Relaxed structures: Cmcm Pd3Te2(110) on Fm-3m Ir2P(111)

1 cell of Pd3Te2(110) on 4 of Ir2P(111), with [1-10] along [1-21]; the film is strained by +2.1% and −1.8% in the plane and +0.2% along its normal. The learned potential PET-MAD placed the film on the substrate, for up to three pairs of terminations. DFT then relaxed up to 6 Å on each side of the interface, with the rest of the substrate held and the rest of the film rigid, and the same atoms of each slab alone.

The interface (32 Ir, 16 P, 24 Pd and 16 Te atoms), relaxed in r2SCAN+rVV10:
88
Lattice="0 6.774 0 -7.822 0 0 0 0 40.32" pbc="T T F"
Ir -7.819 2.253 7.105
Ir -3.908 2.253 7.105
Ir -5.863 5.641 7.105
Ir -1.952 5.641 7.105
P -5.863 3.384 7.764
P -1.952 3.384 7.764
P -7.818 6.771 7.764
P -3.907 6.771 7.764
Ir -5.863 1.127 8.664
Ir -1.952 1.127 8.664
Ir -7.819 4.514 8.664
Ir -3.908 4.514 8.664
Ir -5.865 3.386 10.205
Ir -1.954 3.386 10.205
Ir -7.821 6.773 10.205
Ir -3.91 6.773 10.205
P -5.866 1.13 11.024
P -1.955 1.13 11.024
P -3.91 4.517 11.024
P 0 4.517 11.024
Ir -3.911 2.258 11.814
Ir 0 2.258 11.814
Ir -5.867 5.645 11.814
Ir -1.956 5.645 11.814
Ir -5.872 1.14 13.429
Ir -1.951 1.132 13.423
Ir -7.821 4.519 13.429
Ir -3.903 4.524 13.423
P -3.903 2.252 14.204
P -0.001 2.261 14.207
P -1.956 5.647 14.212
P -5.862 5.656 14.212
Ir -3.91 0.007 15.027
Ir -5.846 3.398 15.021
Ir -1.956 3.378 15.028
Ir -0.004 6.771 15.028
Ir -7.802 2.25 16.609
Ir -3.89 2.244 16.632
Ir -1.977 5.638 16.617
Ir -5.865 5.695 16.629
P -5.88 3.395 17.334
P -7.82 0.003 17.401
P -3.888 0.012 17.434
P -1.946 3.372 17.389
Ir -1.872 1.1 18.241
Ir -3.979 4.502 18.217
Ir -0.003 4.526 18.169
Ir -5.84 1.138 18.323
Pd -2.029 3.51 19.809
Pd -5.969 5.49 19.764
Pd -3.608 6.755 19.954
Te -4.629 2.708 20.132
Pd -0.936 6.043 20.232
Pd -7.185 3.048 20.361
Te -1.269 1.56 21.382
Pd -6.538 0.66 21.489
Te -6.822 4.924 22.322
Te -2.864 5.083 22.301
Te -4.8 1.459 23.293
Pd -7.292 2.461 23.587
Pd -2.326 2.559 23.634
Pd -4.828 4.088 23.979
Pd -0.929 4.959 24.237
Pd -6.28 6.463 24.763
Pd -3.422 6.493 24.765
Te -0.914 0.754 25.038
Te -6.795 3.925 26.014
Te -2.883 3.922 26.014
Te -4.847 0.323 26.984
Pd -7.303 1.392 27.257
Pd -2.338 1.359 27.257
Pd -4.828 2.9 27.739
Pd -0.937 3.794 28.007
Pd -6.266 5.297 28.505
Pd -3.419 5.302 28.498
Te -0.926 6.388 28.863
Te -6.824 2.743 29.673
Te -2.847 2.736 29.67
Te -4.836 5.998 30.748
Pd -7.329 0.23 31.195
Pd -2.346 0.232 31.202
Pd -4.837 1.844 31.405
Pd -0.926 2.714 31.78
Pd -6.335 4.242 32.028
Pd -3.328 4.25 32.025
Te -0.922 5.288 32.766
Te -6.707 1.912 33.285
Te -2.974 1.921 33.288

The strained slab of Cmcm Pd3Te2(110) alone (24 Pd and 16 Te atoms), relaxed in r2SCAN+rVV10:
40
Lattice="0 6.774 0 -7.822 0 0 0 0 26.88" pbc="T T F"
Te -4.805 2.417 6.512
Pd -7.152 3.372 7.411
Pd -2.46 3.376 7.417
Pd -4.805 4.91 7.618
Pd -0.895 5.733 7.79
Pd -6.207 0.64 8.122
Pd -3.407 0.643 8.127
Te -0.896 1.558 8.332
Te -6.746 5.044 9.405
Te -2.865 5.05 9.412
Te -4.808 1.429 10.313
Pd -7.285 2.491 10.598
Pd -2.326 2.482 10.607
Pd -4.802 4.045 11.095
Pd -0.896 4.967 11.36
Pd -6.242 6.458 11.836
Pd -3.384 6.488 11.838
Te -0.876 0.748 12.111
Te -6.757 3.919 13.086
Te -2.845 3.916 13.087
Te -4.809 0.317 14.057
Pd -7.265 1.387 14.33
Pd -2.3 1.353 14.33
Pd -4.79 2.894 14.811
Pd -0.899 3.788 15.08
Pd -6.228 5.292 15.578
Pd -3.381 5.297 15.57
Te -0.888 6.382 15.935
Te -6.786 2.737 16.746
Te -2.808 2.731 16.742
Te -4.798 5.992 17.82
Pd -7.291 0.224 18.267
Pd -2.308 0.227 18.275
Pd -4.799 1.839 18.477
Pd -0.887 2.709 18.852
Pd -6.297 4.236 19.101
Pd -3.29 4.244 19.098
Te -0.884 5.283 19.838
Te -6.669 1.906 20.357
Te -2.935 1.915 20.361

The interface (32 Ir, 16 P, 24 Pd and 16 Te atoms), relaxed in r2SCAN+rVV10:
88
Lattice="0 6.774 0 -7.822 0 0 0 0 40.32" pbc="T T F"
Ir -7.819 2.253 6.766
Ir -3.908 2.253 6.766
Ir -5.863 5.641 6.766
Ir -1.952 5.641 6.766
P -5.863 3.384 7.425
P -1.952 3.384 7.425
P -7.818 6.771 7.425
P -3.907 6.771 7.425
Ir -5.863 1.127 8.325
Ir -1.952 1.127 8.325
Ir -7.819 4.514 8.325
Ir -3.908 4.514 8.325
Ir -5.865 3.386 9.866
Ir -1.954 3.386 9.866
Ir -7.821 6.773 9.866
Ir -3.91 6.773 9.866
P -5.866 1.13 10.685
P -1.955 1.13 10.685
P -3.91 4.517 10.685
P 0 4.517 10.685
Ir -3.911 2.258 11.475
Ir 0 2.258 11.475
Ir -5.867 5.645 11.475
Ir -1.956 5.645 11.475
Ir -5.869 1.145 13.089
Ir -1.944 1.135 13.09
Ir -7.82 4.508 13.092
Ir -3.906 4.521 13.078
P -3.9 2.256 13.873
P -0.002 2.268 13.874
P -5.845 5.65 13.862
P -1.963 5.642 13.874
Ir -3.906 0.008 14.678
Ir -5.835 3.401 14.693
Ir -1.98 3.395 14.704
Ir -7.811 6.756 14.665
Ir -0.007 2.279 16.242
Ir -3.894 2.22 16.311
Ir -5.814 5.683 16.293
Ir -1.988 5.652 16.292
P -0.002 0 16.961
P -5.854 3.427 17.023
P -3.877 0.008 17.138
P -1.953 3.363 17.102
Ir -1.856 1.103 17.927
Ir -5.929 1.206 17.898
Ir -7.808 4.511 17.861
Ir -3.852 4.455 17.959
Pd -7.749 2.304 19.539
Pd -1.806 5.632 19.575
Pd -4.334 6.585 19.594
Te -6.976 6.174 19.799
Te -4.693 2.772 19.875
Pd -2.431 1.516 20.528
Te -1.124 3.641 21.487
Pd -6.333 4.193 21.494
Pd -3.593 4.765 21.541
Te -2.962 0.298 22.798
Te -6.827 0.445 22.956
Te -4.889 3.896 23.716
Pd -2.411 2.876 23.794
Pd -7.432 2.879 23.892
Pd -4.831 1.322 24.458
Pd -1.006 0.433 24.682
Pd -6.307 5.699 25.187
Pd -3.449 5.669 25.189
Te -0.941 4.634 25.462
Te -6.822 1.464 26.437
Te -2.91 1.466 26.438
Te -4.874 5.065 27.408
Pd -7.331 3.996 27.681
Pd -2.365 4.029 27.681
Pd -4.856 2.489 28.162
Pd -0.915 1.543 28.391
Pd -3.431 0.053 28.887
Pd -6.266 0.061 28.954
Te -0.948 5.753 29.245
Te -2.832 2.581 30.013
Te -6.83 2.68 30.188
Te -4.754 6.003 31.167
Pd -7.264 5.092 31.422
Pd -2.232 5.065 31.591
Pd -4.808 3.399 31.781
Pd -0.843 2.621 32.125
Pd -6.304 1.013 32.163
Pd -3.222 1.03 32.329
Te -0.792 0.075 33.094
Te -2.913 3.342 33.636

The strained slab of Cmcm Pd3Te2(110) alone (24 Pd and 16 Te atoms), relaxed in r2SCAN+rVV10:
40
Lattice="0 6.774 0 -7.822 0 0 0 0 28" pbc="T T F"
Te -6.806 6.317 6.846
Te -4.705 2.861 7.327
Pd -7.109 1.879 8.099
Pd -2.438 1.926 8.315
Pd -4.767 0.332 8.369
Pd -0.909 6.272 8.65
Pd -6.107 4.612 8.827
Pd -3.318 4.631 9.007
Te -0.814 3.68 9.253
Te -2.889 0.239 10.271
Te -6.769 0.391 10.462
Te -4.853 3.912 11.178
Pd -2.357 2.839 11.484
Pd -7.348 2.851 11.561
Pd -4.784 1.345 12.037
Pd -0.947 0.389 12.333
Pd -3.416 5.637 12.757
Pd -6.274 5.667 12.755
Te -0.908 4.602 13.03
Te -6.789 1.432 14.005
Te -2.877 1.434 14.006
Te -4.841 5.033 14.976
Pd -7.297 3.964 15.249
Pd -2.332 3.998 15.249
Pd -4.822 2.457 15.73
Pd -0.882 1.511 15.959
Pd -6.233 0.029 16.523
Pd -3.398 0.021 16.455
Te -0.914 5.721 16.813
Te -2.798 2.55 17.581
Te -6.797 2.648 17.756
Te -4.721 5.971 18.735
Pd -7.23 5.06 18.99
Pd -2.199 5.033 19.159
Pd -4.775 3.367 19.349
Pd -6.271 0.981 19.731
Pd -0.81 2.589 19.694
Pd -3.189 0.998 19.897
Te -0.758 0.043 20.662
Te -2.879 3.31 21.204

The interface (32 Ir, 16 P, 24 Pd and 16 Te atoms), relaxed in r2SCAN+rVV10:
88
Lattice="0 6.774 0 -7.822 0 0 0 0 40.32" pbc="T T F"
Ir -7.819 2.253 6.872
Ir -3.908 2.253 6.872
Ir -5.863 5.641 6.872
Ir -1.952 5.641 6.872
P -5.863 3.384 7.531
P -1.952 3.384 7.531
P -7.818 6.771 7.531
P -3.907 6.771 7.531
Ir -5.863 1.127 8.432
Ir -1.952 1.127 8.432
Ir -7.819 4.514 8.432
Ir -3.908 4.514 8.432
Ir -5.865 3.386 9.972
Ir -1.954 3.386 9.972
Ir -7.821 6.773 9.972
Ir -3.91 6.773 9.972
P -5.866 1.13 10.791
P -1.955 1.13 10.791
P -3.91 4.517 10.791
P 0 4.517 10.791
Ir -3.911 2.258 11.581
Ir 0 2.258 11.581
Ir -5.867 5.645 11.581
Ir -1.956 5.645 11.581
Ir -5.866 1.138 13.199
Ir -1.957 1.12 13.195
Ir -3.906 4.514 13.191
Ir -0.001 4.524 13.196
P -3.909 2.258 13.975
P 0.001 2.256 13.974
P -5.868 5.649 13.976
P -1.951 5.635 13.973
Ir -7.817 0.006 14.812
Ir -5.866 3.403 14.791
Ir -1.945 3.366 14.786
Ir -3.917 6.765 14.787
Ir -7.798 2.295 16.406
Ir -3.904 2.261 16.386
Ir -1.961 5.596 16.375
Ir -5.866 5.655 16.42
P -5.856 3.405 17.148
P -3.89 6.769 17.123
P -7.795 0.027 17.154
P -1.961 3.353 17.176
Ir -1.969 1.068 17.954
Ir -3.962 4.469 18.043
Ir -5.877 1.148 18.072
Ir -0.051 4.507 18.087
Pd -1.973 3.275 19.676
Te -5.123 6.054 19.84
Te -1.305 6.119 19.821
Te -7.071 2.428 20.161
Pd -4.579 3.384 20.713
Pd -7.028 4.913 21.176
Pd -3.12 5.74 21.633
Pd -0.351 0.611 21.949
Te -2.932 1.756 22.044
Pd -5.351 0.658 22.16
Te -5.018 4.742 23.278
Te -1.043 4.822 23.253
Te -6.932 1.251 24.214
Pd -1.603 2.313 24.305
Pd -4.401 2.28 24.4
Pd -6.927 3.793 24.93
Pd -3.036 4.688 25.198
Pd -5.521 6.232 25.669
Pd -0.557 6.202 25.667
Te -3.013 0.492 25.942
Te -4.982 3.661 26.918
Te -1.071 3.663 26.917
Te -6.946 0.062 27.888
Pd -4.437 1.097 28.161
Pd -1.58 1.131 28.161
Pd -6.93 2.625 28.673
Pd -3.023 3.545 28.915
Pd -5.52 5.079 29.379
Pd -0.524 5.073 29.393
Te -3.019 6.132 29.663
Te -4.926 2.459 30.61
Te -1.109 2.46 30.618
Te -6.924 5.978 31.637
Pd -4.408 0.109 31.872
Pd -1.621 0.105 31.867
Pd -6.928 1.803 32.158
Pd -3.02 2.587 32.425
Pd -5.352 4.165 32.545
Pd -0.679 4.169 32.543
Te -3.016 5.08 33.482

The strained slab of Cmcm Pd3Te2(110) alone (24 Pd and 16 Te atoms), relaxed in r2SCAN+rVV10:
40
Lattice="0 6.774 0 -7.822 0 0 0 0 26.88" pbc="T T F"
Te -4.913 5.644 6.563
Te -1.13 5.644 6.56
Te -6.931 2.195 7.084
Pd -4.545 3.286 7.803
Pd -1.499 3.285 7.795
Pd -6.933 4.751 7.982
Pd -3.021 5.667 8.401
Pd -5.525 0.485 8.669
Pd -0.515 0.483 8.661
Te -3.019 1.5 9.02
Te -4.999 4.749 10.169
Te -1.046 4.733 10.169
Te -6.939 1.157 10.963
Pd -4.431 2.213 11.251
Pd -1.624 2.22 11.258
Pd -6.923 3.736 11.809
Pd -3.033 4.63 12.077
Pd -0.553 6.144 12.546
Pd -5.517 6.174 12.548
Te -3.009 0.435 12.821
Te -4.978 3.603 13.797
Te -1.068 3.605 13.796
Te -6.942 0.004 14.767
Pd -4.433 1.04 15.04
Pd -1.577 1.073 15.04
Pd -6.926 2.567 15.553
Pd -3.019 3.487 15.794
Pd -5.516 5.021 16.258
Pd -0.521 5.015 16.272
Te -3.015 6.074 16.543
Te -4.923 2.401 17.489
Te -1.106 2.402 17.497
Te -6.92 5.92 18.516
Pd -1.617 0.048 18.746
Pd -4.404 0.051 18.752
Pd -6.924 1.745 19.037
Pd -3.017 2.529 19.305
Pd -5.348 4.107 19.424
Pd -0.676 4.111 19.422
Te -3.012 5.022 20.361
